Relaxed crystal structures

Sn2O4Se (P-3m1), relaxed in r2SCAN+rVV10:
{"group": "P-3m1", "cell": {"a": 3.151, "c": 13.221}, "sites": [["Sn", "2d", "1/3", "2/3", 0.3362], ["O", "2c", 0, 0, 0.2601], ["O", "2d", "1/3", "2/3", 0.5881], ["Se", "1a", 0, 0, 0]]}

Sn2O4Se (C2/m), relaxed in r2SCAN+rVV10:
{"group": "C2/m", "cell": {"a": 13.799, "b": 5.442, "c": 7.199, "beta": 119.42}, "sites": [["Sn", "4i", 0.1484, 0, 0.1133], ["Sn", "4i", 0.5159, 0, 0.2518], ["Se", "4i", 0.1437, 0, 0.6682], ["O", "4i", 0.2786, 0, 0.7524], ["O", "8j", 0.1291, 0.2294, 0.8214], ["O", "4g", 0, 0.2543, 0]]}

Sn2O4Se (P2), relaxed in r2SCAN+rVV10:
{"group": "P2", "cell": {"a": 4.808, "b": 6.336, "c": 31.702, "beta": 87.36}, "sites": [["Sn", "1a", 0, 0, 0], ["Sn", "1a", 0, 0.5, 0], ["Sn", "2e", 0.4775, 0.2501, 0.0747], ["Sn", "2e", 0.4775, 0.7499, 0.0747], ["Sn", "2e", 0.9543, 0.0002, 0.1493], ["Sn", "2e", 0.9542, 0.4998, 0.1495], ["Sn", "2e", 0.4331, 0.2489, 0.2244], ["Sn", "2e", 0.4325, 0.7511, 0.2239], ["Sn", "2e", 0.9029, -0.0017, 0.3007], ["Sn", "2e", 0.8939, 0.5, 0.2981], ["O", "2e", 0.7978, 0.2501, 0.0292], ["O", "2e", 0.7979, 0.75, 0.0293], ["O", "2e", 0.2927, 0, 0.0455], ["O", "2e", 0.2928, 0.5001, 0.0455], ["O", "2e", 0.6625, 0.0001, 0.1037], ["O", "2e", 0.6626, 0.5, 0.1038], ["O", "2e", 0.1579, 0.2501, 0.1203], ["O", "2e", 0.1585, 0.7499, 0.1204], ["O", "2e", 0.7495, 0.2494, 0.1782], ["O", "2e", 0.7496, 0.7506, 0.178], ["O", "2e", 0.243, 0.0007, 0.1956], ["O", "2e", 0.2422, 0.4994, 0.1957], ["O", "2e", 0.6303, -0.0009, 0.2526], ["O", "2e", 0.629, 0.5006, 0.2509], ["O", "2e", 0.1386, 0.2509, 0.2734], ["O", "2e", 0.1394, 0.7494, 0.2727], ["O", "2e", 0.7323, 0.2527, 0.3298], ["O", "2e", 0.7539, 0.7447, 0.3318], ["Se", "2e", 0.218, 0.1453, 0.3781], ["Se", "2e", 0.8607, 0.1662, 0.4327], ["Se", "2e", 0.5219, 0.9293, 0.4162], ["Se", "2e", 0.3431, 0.4701, 0.4727], ["Se", "1b", 0, 0.7023, 0.5]]}

Sn2O4Se (Cm), relaxed in r2SCAN+rVV10:
{"group": "Cm", "cell": {"a": 144.5, "b": 3.191, "c": 4.753, "beta": 90.03}, "sites": [["Sn", "2a", 0, 0, 0], ["Sn", "2a", 0.0329, 0, 0], ["Sn", "2a", 0.0657, 0, 0.0004], ["Sn", "2a", 0.0986, 0, 0.001], ["Sn", "2a", 0.1314, 0, 0.0015], ["Sn", "2a", 0.1642, 0, 0.002], ["Sn", "2a", 0.1971, 0, 0.0026], ["Sn", "2a", 0.2299, 0, 0.0031], ["Sn", "2a", 0.2628, 0, 0.0036], ["Sn", "2a", 0.2956, 0, 0.004], ["Sn", "2a", 0.3286, 0, 0.9963], ["Sn", "2a", 0.4835, 0, 0.4904], ["Sn", "2a", 0.5164, 0, 0.4992], ["Sn", "2a", 0.5493, 0, 0.5001], ["Sn", "2a", 0.5821, 0, 0.5007], ["Sn", "2a", 0.615, 0, 0.5012], ["Sn", "2a", 0.6478, 0, 0.5018], ["Sn", "2a", 0.6807, 0, 0.5023], ["Sn", "2a", 0.7135, 0, 0.5029], ["Sn", "2a", 0.7463, 0, 0.5035], ["Sn", "2a", 0.7792, 0, 0.5042], ["Sn", "2a", 0.8121, 0, 0.5054], ["O", "2a", 0.0102, 0, 0.3018], ["O", "2a", 0.0227, 0, 0.6963], ["O", "2a", 0.0429, 0, 0.3054], ["O", "2a", 0.0556, 0, 0.695], ["O", "2a", 0.0757, 0, 0.3066], ["O", "2a", 0.0885, 0, 0.6952], ["O", "2a", 0.1086, 0, 0.3073], ["O", "2a", 0.1213, 0, 0.6957], ["O", "2a", 0.1414, 0, 0.3078], ["O", "2a", 0.1542, 0, 0.6962], ["O", "2a", 0.1742, 0, 0.3084], ["O", "2a", 0.187, 0, 0.6967], ["O", "2a", 0.2071, 0, 0.3089], ["O", "2a", 0.2199, 0, 0.6973], ["O", "2a", 0.2399, 0, 0.3093], ["O", "2a", 0.2527, 0, 0.6982], ["O", "2a", 0.2728, 0, 0.309], ["O", "2a", 0.2855, 0, 0.7002], ["O", "2a", 0.3058, 0, 0.3055], ["O", "2a", 0.3181, 0, 0.7101], ["O", "2a", 0.4939, 0, 0.2039], ["O", "2a", 0.5062, 0, 0.7999], ["O", "2a", 0.5265, 0, 0.1953], ["O", "2a", 0.5392, 0, 0.8046], ["O", "2a", 0.5593, 0, 0.1945], ["O", "2a", 0.5721, 0, 0.806], ["O", "2a", 0.5921, 0, 0.1947], ["O", "2a", 0.6049, 0, 0.8067], ["O", "2a", 0.625, 0, 0.1952], ["O", "2a", 0.6378, 0, 0.8073], ["O", "2a", 0.6578, 0, 0.1957], ["O", "2a", 0.6706, 0, 0.8078], ["O", "2a", 0.6907, 0, 0.1963], ["O", "2a", 0.7034, 0, 0.8083], ["O", "2a", 0.7235, 0, 0.1969], ["O", "2a", 0.7363, 0, 0.8088], ["O", "2a", 0.7564, 0, 0.1979], ["O", "2a", 0.7691, 0, 0.8087], ["O", "2a", 0.7893, 0, 0.2003], ["O", "2a", 0.8019, 0, 0.8063], ["O", "2a", 0.8227, 0, 0.2207], ["O", "2a", 0.8351, 0, 0.8245], ["O", "2a", 0.9769, 0, 0.3197], ["O", "2a", 0.9893, 0, 0.7153], ["Se", "2a", 0.3441, 0, 0.3873], ["Se", "2a", 0.3547, 0, 0.0331], ["Se", "2a", 0.368, 0, 0.3345], ["Se", "2a", 0.3795, 0, 0.0204], ["Se", "2a", 0.4207, 0, 0.851], ["Se", "2a", 0.4315, 0, 0.51], ["Se", "2a", 0.4446, 0, 0.8179], ["Se", "2a", 0.4575, 0, 0.5151], ["Se", "2a", 0.4678, 0, 0.88], ["Se", "2a", 0.8962, 0, 0.6255], ["Se", "2a", 0.9046, 0, 0.2374]]}

Sn2O4Se (P2/m), relaxed in r2SCAN+rVV10:
{"group": "P2/m", "cell": {"a": 6.713, "b": 3.184, "c": 51.502, "beta": 85.76}, "sites": [["Sn", "1a", 0, 0, 0], ["Sn", "1e", 0.5, 0.5, 0], ["Sn", "2m", 0.463, 0, 0.0655], ["Sn", "2n", -0.037, 0.5, 0.0654], ["Sn", "2m", -0.0739, 0, 0.1308], ["Sn", "2n", 0.4262, 0.5, 0.1309], ["Sn", "2m", 0.3896, 0, 0.1965], ["Sn", "2n", -0.1097, 0.5, 0.1961], ["Sn", "2m", -0.1448, 0, 0.2613], ["Sn", "2n", 0.3565, 0.5, 0.262], ["Sn", "2m", 0.3231, 0, 0.3282], ["Sn", "2n", -0.1753, 0.5, 0.3265], ["O", "2m", 0.3056, 0, 0], ["O", "2n", -0.0146, 0.5, 0.0254], ["O", "2n", 0.4776, 0.5, 0.04], ["O", "2m", 0.1574, 0, 0.0654], ["O", "2m", 0.7686, 0, 0.0655], ["O", "2n", 0.4481, 0.5, 0.0909], ["O", "2n", -0.0589, 0.5, 0.1054], ["O", "2m", 0.2316, 0, 0.131], ["O", "2m", 0.6206, 0, 0.1307], ["O", "2n", -0.0896, 0.5, 0.1562], ["O", "2n", 0.4058, 0.5, 0.1709], ["O", "2m", 0.0843, 0, 0.1959], ["O", "2m", 0.6954, 0, 0.1966], ["O", "2n", 0.3712, 0.5, 0.2219], ["O", "2n", -0.1254, 0.5, 0.2361], ["O", "2m", 0.1594, 0, 0.2627], ["O", "2m", 0.5513, 0, 0.2603], ["O", "2n", -0.1708, 0.5, 0.2871], ["O", "2n", 0.3543, 0.5, 0.3016], ["O", "2m", 0.0161, 0, 0.3248], ["O", "2m", 0.6324, 0, 0.3318], ["O", "2n", 0.2898, 0.5, 0.3522], ["Se", "2n", -0.0637, 0.5, 0.3804], ["Se", "2n", 0.7084, 0.5, 0.4163], ["Se", "2n", 0.3705, 0.5, 0.4036], ["Se", "2n", 0.2187, 0.5, 0.4445], ["Se", "2m", 0.6326, 0, 0.4849], ["Se", "1c", 0, 0, 0.5]]}

Sn2O4Se (P21), relaxed in r2SCAN+rVV10:
{"group": "P2_1", "cell": {"a": 5.67, "b": 4.747, "c": 38.642, "beta": 92.37}, "sites": [["Sn", "2a", 0.6027, -0.0021, 0.0345], ["Sn", "2a", 0.1027, 0.4975, 0.0344], ["Sn", "2a", 0.3082, -0.0026, 0.1034], ["Sn", "2a", 0.8085, 0.4982, 0.1034], ["Sn", "2a", 1.0131, 0, 0.1723], ["Sn", "2a", 0.5131, 0.4957, 0.1721], ["Sn", "2a", 0.7185, -0.0075, 0.2413], ["Sn", "2a", 0.2214, 0.5048, 0.2413], ["Sn", "2a", 0.4118, 0.0291, 0.3103], ["Sn", "2a", 0.9129, 0.4674, 0.3081], ["O", "2a", 0.8166, 0.3057, 0.0555], ["O", "2a", 0.3164, 0.1897, 0.0555], ["O", "2a", 0.3888, 0.6901, 0.0134], ["O", "2a", 0.8888, 0.8054, 0.0135], ["O", "2a", 0.5214, 0.3064, 0.1241], ["O", "2a", 1.0216, 0.1894, 0.1243], ["O", "2a", 0.0947, 0.6897, 0.0823], ["O", "2a", 0.5947, 0.8058, 0.0824], ["O", "2a", 0.2249, 0.3106, 0.1932], ["O", "2a", 0.7234, 0.1844, 0.193], ["O", "2a", 0.8009, 0.6882, 0.1514], ["O", "2a", 0.3006, 0.8074, 0.1514], ["O", "2a", 0.9282, 0.3113, 0.2597], ["O", "2a", 0.4298, 0.1887, 0.2612], ["O", "2a", 0.5085, 0.687, 0.2203], ["O", "2a", 1.0083, 0.81, 0.2204], ["O", "2a", 0.6325, 0.3276, 0.3315], ["O", "2a", 0.1265, 0.1839, 0.3312], ["O", "2a", 0.209, 0.6875, 0.2908], ["O", "2a", 0.7115, 0.8151, 0.2909], ["Se", "2a", 0.3238, 0.4703, 0.4006], ["Se", "2a", 0.5858, 0.7842, 0.3746], ["Se", "2a", 0.6043, 0.1454, 0.4182], ["Se", "2a", 0.12, 0.8647, 0.4685], ["Se", "2a", 0.7656, 0.6993, 0.485]]}

Sn2O4Se (P21), relaxed in r2SCAN+rVV10:
{"group": "P2_1", "cell": {"a": 6.346, "b": 4.799, "c": 33.977, "beta": 86.07}, "sites": [["Sn", "2a", 0.1122, -0.001, 0.0349], ["Sn", "2a", 0.6122, -0.001, 0.0349], ["Sn", "2a", 0.3366, 0.4992, 0.1047], ["Sn", "2a", 0.8367, 0.4992, 0.1047], ["Sn", "2a", 0.0612, -0.0012, 0.1745], ["Sn", "2a", 0.5608, -0.0013, 0.1744], ["Sn", "2a", 0.2862, 0.5, 0.2446], ["Sn", "2a", 0.7847, 0.4994, 0.244], ["Sn", "2a", 0.009, -0.016, 0.3137], ["Sn", "2a", 0.5116, -0.0049, 0.3156], ["O", "2a", 0.3722, 0.1919, 0.0075], ["O", "2a", 0.8723, 0.1919, 0.0075], ["O", "2a", 0.3522, 0.806, 0.0622], ["O", "2a", 0.8522, 0.8061, 0.0622], ["O", "2a", 0.0966, 0.3058, 0.0774], ["O", "2a", 0.5967, 0.3058, 0.0774], ["O", "2a", 0.0767, 0.6929, 0.1319], ["O", "2a", 0.5766, 0.6927, 0.1319], ["O", "2a", 0.321, 0.1932, 0.1473], ["O", "2a", 0.821, 0.1938, 0.1474], ["O", "2a", 0.3016, 0.8029, 0.2015], ["O", "2a", 0.8008, 0.8035, 0.2013], ["O", "2a", 0.0458, 0.302, 0.2175], ["O", "2a", 0.5446, 0.3016, 0.2176], ["O", "2a", 0.0251, 0.7016, 0.2698], ["O", "2a", 0.5271, 0.7036, 0.271], ["O", "2a", 0.267, 0.2105, 0.2892], ["O", "2a", 0.7705, 0.219, 0.2896], ["O", "2a", 0.2473, 0.8106, 0.3416], ["O", "2a", 0.7524, 0.8506, 0.3451], ["Se", "2a", 0.2914, 0.189, 0.3863], ["Se", "2a", 0.3055, 0.5815, 0.432], ["Se", "2a", 0.3354, 0.2452, 0.4839], ["Se", "2a", 0.2094, 0.4842, 0.543], ["Se", "2a", 0.0618, 0.1262, 0.5805]]}

Sn2O4Se (Cm), relaxed in r2SCAN+rVV10:
{"group": "Cm", "cell": {"a": 148.206, "b": 3.191, "c": 4.743, "beta": 89.95}, "sites": [["Sn", "2a", 0, 0, 0], ["Sn", "2a", 0.0321, 0, -0.0011], ["Sn", "2a", 0.0642, 0, -0.002], ["Sn", "2a", 0.0963, 0, -0.0029], ["Sn", "2a", 0.1283, 0, -0.0037], ["Sn", "2a", 0.1604, 0, -0.0046], ["Sn", "2a", 0.1925, 0, -0.0054], ["Sn", "2a", 0.2245, 0, -0.0062], ["Sn", "2a", 0.2566, 0, -0.0071], ["Sn", "2a", 0.2887, 0, -0.0082], ["Sn", "2a", 0.3209, 0, 0.9801], ["Sn", "2a", 0.4838, 0, 0.4894], ["Sn", "2a", 0.5161, 0, 0.499], ["Sn", "2a", 0.5481, 0, 0.4983], ["Sn", "2a", 0.5802, 0, 0.4975], ["Sn", "2a", 0.6123, 0, 0.4967], ["Sn", "2a", 0.6444, 0, 0.4959], ["Sn", "2a", 0.6764, 0, 0.495], ["Sn", "2a", 0.7085, 0, 0.4942], ["Sn", "2a", 0.7406, 0, 0.4934], ["Sn", "2a", 0.7727, 0, 0.4926], ["Sn", "2a", 0.8047, 0, 0.4921], ["O", "2a", 0.0098, 0, 0.3026], ["O", "2a", 0.0221, 0, 0.6972], ["O", "2a", 0.0419, 0, 0.3037], ["O", "2a", 0.0543, 0, 0.6943], ["O", "2a", 0.074, 0, 0.3031], ["O", "2a", 0.0864, 0, 0.6927], ["O", "2a", 0.1061, 0, 0.3022], ["O", "2a", 0.1185, 0, 0.6915], ["O", "2a", 0.1381, 0, 0.3013], ["O", "2a", 0.1506, 0, 0.6905], ["O", "2a", 0.1702, 0, 0.3003], ["O", "2a", 0.1827, 0, 0.6895], ["O", "2a", 0.2023, 0, 0.2993], ["O", "2a", 0.2147, 0, 0.6886], ["O", "2a", 0.2344, 0, 0.298], ["O", "2a", 0.2468, 0, 0.6879], ["O", "2a", 0.2665, 0, 0.2961], ["O", "2a", 0.2789, 0, 0.6879], ["O", "2a", 0.2988, 0, 0.2917], ["O", "2a", 0.3108, 0, 0.6973], ["O", "2a", 0.4939, 0, 0.2048], ["O", "2a", 0.506, 0, 0.799], ["O", "2a", 0.5258, 0, 0.1944], ["O", "2a", 0.5382, 0, 0.8018], ["O", "2a", 0.5579, 0, 0.1928], ["O", "2a", 0.5703, 0, 0.8022], ["O", "2a", 0.59, 0, 0.1919], ["O", "2a", 0.6025, 0, 0.8018], ["O", "2a", 0.6221, 0, 0.1911], ["O", "2a", 0.6345, 0, 0.8012], ["O", "2a", 0.6542, 0, 0.1904], ["O", "2a", 0.6666, 0, 0.8006], ["O", "2a", 0.6863, 0, 0.1898], ["O", "2a", 0.6987, 0, 0.7998], ["O", "2a", 0.7184, 0, 0.1892], ["O", "2a", 0.7308, 0, 0.7991], ["O", "2a", 0.7505, 0, 0.189], ["O", "2a", 0.7629, 0, 0.7979], ["O", "2a", 0.7826, 0, 0.19], ["O", "2a", 0.7949, 0, 0.7948], ["O", "2a", 0.8153, 0, 0.2136], ["O", "2a", 0.8278, 0, 0.84], ["O", "2a", 0.9768, 0, 0.351], ["O", "2a", 0.9894, 0, 0.7221], ["Se", "2a", 0.8414, 0, 0.2422], ["Se", "2a", 0.8519, 0, 0.5857], ["Se", "2a", 0.8652, 0, 0.2878], ["Se", "2a", 0.8765, 0, 0.5985], ["Se", "2a", 0.9171, 0, 0.78], ["Se", "2a", 0.9277, 0, 0.1159], ["Se", "2a", 0.9406, 0, 0.8117], ["Se", "2a", 0.9535, 0, 0.1099], ["Se", "2a", 0.9636, 0, 0.7528], ["Se", "2a", 0.3929, 0, 0.0009], ["Se", "2a", 0.401, 0, 0.3886]]}

Sn2O4Se (Imm2), relaxed in r2SCAN+rVV10:
{"group": "Imm2", "cell": {"a": 3.178, "b": 64.82, "c": 4.801}, "sites": [["Sn", "4d", 0, 0.0857, 0], ["Sn", "4d", 0, 0.1589, 0.008], ["Sn", "4d", 0, 0.2318, 0.0083], ["Sn", "4d", 0, 0.3047, 0.0085], ["Sn", "4d", 0, 0.3776, 0.0091], ["O", "4d", 0, 0.1088, 0.7107], ["O", "4d", 0, 0.1364, 0.3114], ["O", "4d", 0, 0.1811, 0.7018], ["O", "4d", 0, 0.2096, 0.3154], ["O", "4d", 0, 0.2539, 0.7009], ["O", "4d", 0, 0.2825, 0.3156], ["O", "4d", 0, 0.3269, 0.7025], ["O", "4d", 0, 0.3552, 0.3129], ["O", "4d", 0, 0.4011, 0.7219], ["O", "4d", 0, 0.4291, 0.3309], ["Se", "2a", 0, 0, 0.3338], ["Se", "4d", 0, 0.0284, 0.0259], ["Se", "4d", 0, 0.0512, 0.3886]]}

Sn2O4Se (P21/c), relaxed in r2SCAN+rVV10:
{"group": "P2_1/c", "cell": {"a": 34.91, "b": 4.716, "c": 5.783, "beta": 93.28}, "sites": [["Sn", "4e", 0.158, 0.0109, 0.2837], ["Sn", "4e", 0.234, 0.501, 0.4947], ["Sn", "4e", 0.31, 0.0006, 0.7103], ["Sn", "4e", 0.386, 0, 0.426], ["Sn", "4e", 0.462, 0.0001, 0.142], ["O", "4e", 0.135, 0.1882, 0.5629], ["O", "4e", 0.1803, 0.6897, 0.496], ["O", "4e", 0.2115, 0.1909, 0.278], ["O", "4e", 0.257, 0.6931, 0.213], ["O", "4e", 0.2869, 0.1936, 0.9913], ["O", "4e", 0.3332, 0.695, 0.93], ["O", "4e", 0.3628, 0.1956, 0.7058], ["O", "4e", 0.4093, 0.6959, 0.6465], ["O", "4e", 0.4387, 0.196, 0.4214], ["O", "4e", 0.4853, 0.6962, 0.3627], ["Se", "2a", 0, 0, 0], ["Se", "4e", 0.0478, 0.5665, 0.9087], ["Se", "4e", 0.094, 0.6117, 0.2558]]}
